Relaxed structures from a DFT study of CCCCC adsorbed on Mo(321)

They can include metastable forms and reference structures, such as a clean host or a free molecule. Learned potentials proposed many of the starting structures, and made any amorphous part.

A slab (C5Mo66), relaxed in rev-vdW-DF2 with the first 30 atoms held:
71
Lattice="9.9571 0 0 -1.9914 11.1768 0 0 0 22.5" pbc="T T F"
Mo 0 0 6
Mo 7.966 1.863 6
Mo 5.974 3.726 6
Mo 3.983 5.588 6
Mo 1.991 7.451 6
Mo 0 9.314 6
Mo 2.987 0.532 6.841
Mo 0.996 2.395 6.841
Mo 8.961 4.258 6.841
Mo 6.97 6.121 6.841
Mo 4.978 7.983 6.841
Mo 2.987 9.846 6.841
Mo 5.974 1.065 7.683
Mo 3.983 2.927 7.683
Mo 1.991 4.79 7.683
Mo 0 6.653 7.683
Mo 7.966 8.516 7.683
Mo 5.974 10.379 7.683
Mo 8.961 1.597 8.525
Mo 6.97 3.46 8.525
Mo 4.978 5.322 8.525
Mo 2.987 7.185 8.525
Mo 0.996 9.048 8.525
Mo -0.996 10.911 8.525
Mo 3.983 0.266 9.366
Mo 1.991 2.129 9.366
Mo 0 3.992 9.366
Mo 7.966 5.854 9.366
Mo 5.974 7.717 9.366
Mo 3.983 9.58 9.366
Mo -0.981 8.234 10.14
Mo 6.989 0.799 10.232
Mo 5 2.654 10.227
Mo 3.009 4.513 10.217
Mo 1.018 6.373 10.218
Mo 6.968 10.121 10.188
Mo 0.027 1.296 11.088
Mo 8 3.155 11.09
Mo 6.009 5.02 11.076
Mo 4.022 6.907 11.083
Mo 2.054 8.774 11.066
Mo 0.053 10.641 11.054
Mo 3.03 1.855 11.915
Mo 1.028 3.681 11.942
Mo -0.977 5.569 11.919
Mo 6.975 7.421 11.878
Mo 5.037 9.344 11.914
Mo 3.046 11.162 11.927
Mo 0.086 7.981 12.643
Mo 8.035 9.755 12.587
Mo 6.001 2.384 12.8
Mo 4.017 4.245 12.79
Mo 2.066 6.047 12.785
Mo 8.018 0.52 12.934
Mo 8.9 3.008 13.52
Mo 6.963 4.799 13.523
Mo 4.98 6.657 13.485
Mo 0.906 1.079 13.577
Mo 2.918 8.494 13.582
Mo 0.902 10.456 13.555
Mo 3.916 1.585 14.246
Mo 7.84 7.298 14.237
Mo 1.93 3.416 14.254
Mo 0.007 5.487 14.258
Mo 5.87 9.149 14.309
Mo 3.825 10.857 14.286
C 1.297 7.331 14.39
C 7.465 10.778 14.417
C -0.491 9.103 14.673
C 8.031 9.507 14.802
C -0.008 7.72 14.86

A slab (C5Mo66), relaxed in rev-vdW-DF2 with the first 30 atoms held:
71
Lattice="9.9571 0 0 -1.9914 11.1768 0 0 0 22.5" pbc="T T F"
Mo 0 0 6
Mo 7.966 1.863 6
Mo 5.974 3.726 6
Mo 3.983 5.588 6
Mo 1.991 7.451 6
Mo 0 9.314 6
Mo 2.987 0.532 6.841
Mo 0.996 2.395 6.841
Mo 8.961 4.258 6.841
Mo 6.97 6.121 6.841
Mo 4.978 7.983 6.841
Mo 2.987 9.846 6.841
Mo 5.974 1.065 7.683
Mo 3.983 2.927 7.683
Mo 1.991 4.79 7.683
Mo 0 6.653 7.683
Mo 7.966 8.516 7.683
Mo 5.974 10.379 7.683
Mo 8.961 1.597 8.525
Mo 6.97 3.46 8.525
Mo 4.978 5.322 8.525
Mo 2.987 7.185 8.525
Mo 0.996 9.048 8.525
Mo -0.996 10.911 8.525
Mo 3.983 0.266 9.366
Mo 1.991 2.129 9.366
Mo 0 3.992 9.366
Mo 7.966 5.854 9.366
Mo 5.974 7.717 9.366
Mo 3.983 9.58 9.366
Mo 6.988 0.783 10.209
Mo 4.995 2.655 10.194
Mo 2.998 4.527 10.225
Mo 1 6.379 10.169
Mo -0.985 8.236 10.191
Mo 6.994 10.108 10.226
Mo 0.044 1.301 11.072
Mo 8.003 3.159 11.067
Mo 6.017 5.056 11.067
Mo 4.029 6.905 11.078
Mo 2.038 8.759 11.086
Mo 0.042 10.605 11.071
Mo 5.024 0.007 11.903
Mo 3.014 1.836 11.918
Mo 1.013 3.692 11.924
Mo -0.972 5.556 11.89
Mo 7.02 7.455 11.913
Mo 5.02 9.277 11.925
Mo 4.106 4.189 12.733
Mo 1.986 6.067 12.715
Mo 0.007 7.968 12.713
Mo 7.979 0.519 12.766
Mo 6.012 2.387 12.756
Mo 7.97 9.865 12.772
Mo 0.93 1.056 13.503
Mo 8.934 2.894 13.511
Mo 6.963 4.839 13.492
Mo 4.898 6.629 13.589
Mo 2.989 8.584 13.586
Mo 0.979 10.432 13.595
Mo 3.962 1.598 14.234
Mo 5.958 9.036 14.231
Mo 3.981 10.953 14.231
Mo 2.04 3.568 14.253
Mo -0.117 5.245 14.321
Mo 7.936 7.162 14.295
C 3.327 5.309 14.364
C 0.639 8.768 14.639
C 2.758 6.618 14.697
C 1.347 6.48 14.972
C 0.255 7.479 14.984
